Relaxed crystal structures

Ni2Te2BrCl (Pmm2), relaxed in r2SCAN+rVV10:
{"group": "Pmm2", "cell": {"a": 3.495, "b": 5.39, "c": 7.137}, "sites": [["Ni", "1a", 0, 0, 0], ["Ni", "1d", 0.5, 0.5, 0.2862], ["Te", "1b", 0, 0.5, 0.0347], ["Te", "1c", 0.5, 0, 0.254], ["Br", "1b", 0, 0.5, 0.5187], ["Cl", "1c", 0.5, 0, 0.7883]]}

Ni5Te3 (I4/mmm), relaxed in r2SCAN+rVV10:
{"group": "I4/mmm", "cell": {"a": 3.814, "c": 18.705}, "sites": [["Ni", "2b", 0, 0, 0.5], ["Ni", "8g", 0, 0.5, 0.0919], ["Te", "2a", 0, 0, 0], ["Te", "4e", 0, 0, 0.3226]]}

Ni7Te3 (I4/mmm), relaxed in r2SCAN+rVV10:
{"group": "I4/mmm", "cell": {"a": 3.737, "c": 41.23}, "sites": [["Ni", "4c", 0, 0.5, 0], ["Ni", "8g", 0, 0.5, 0.0891], ["Ni", "8g", 0, 0.5, 0.177], ["Ni", "4e", 0, 0, 0.4557], ["Ni", "4e", 0, 0, 0.3676], ["Te", "4e", 0, 0, 0.0446], ["Te", "4e", 0, 0, 0.1339], ["Te", "4e", 0, 0, 0.2831]]}

Ni2Te (P4/nmm), relaxed in r2SCAN+rVV10:
{"group": "P4/nmm", "origin": 1, "cell": {"a": 3.781, "c": 19.151}, "sites": [["Ni", "2c", 0, 0.5, 0.9322], ["Ni", "4f", 0, 0, 0.1581], ["Ni", "2c", 0, 0.5, 0.2524], ["Ni", "4f", 0, 0, 0.3429], ["Te", "2c", 0, 0.5, 0.0665], ["Te", "2c", 0, 0.5, 0.751], ["Te", "2c", 0, 0.5, 0.4268]]}

Ni8Te3 (P-3m1), relaxed in r2SCAN+rVV10:
{"group": "P-3m1", "cell": {"a": 4.046, "c": 11.647}, "sites": [["Te", "1a", 0, 0, 0], ["Ni", "2d", "1/3", "2/3", 0.0773], ["Ni", "2d", "1/3", "2/3", 0.8517], ["Ni", "2c", 0, 0, 0.2171], ["Ni", "2d", "1/3", "2/3", 0.2853], ["Te", "2d", "1/3", "2/3", 0.6399]]}

Ni2Te (R-3m), relaxed in r2SCAN+rVV10:
{"group": "R-3m", "cell": {"a": 3.977, "c": 22.855}, "sites": [["Ni", "6c", 0, 0, 0.0524], ["Ni", "6c", 0, 0, 0.6484], ["Te", "6c", 0, 0, 0.7603]]}
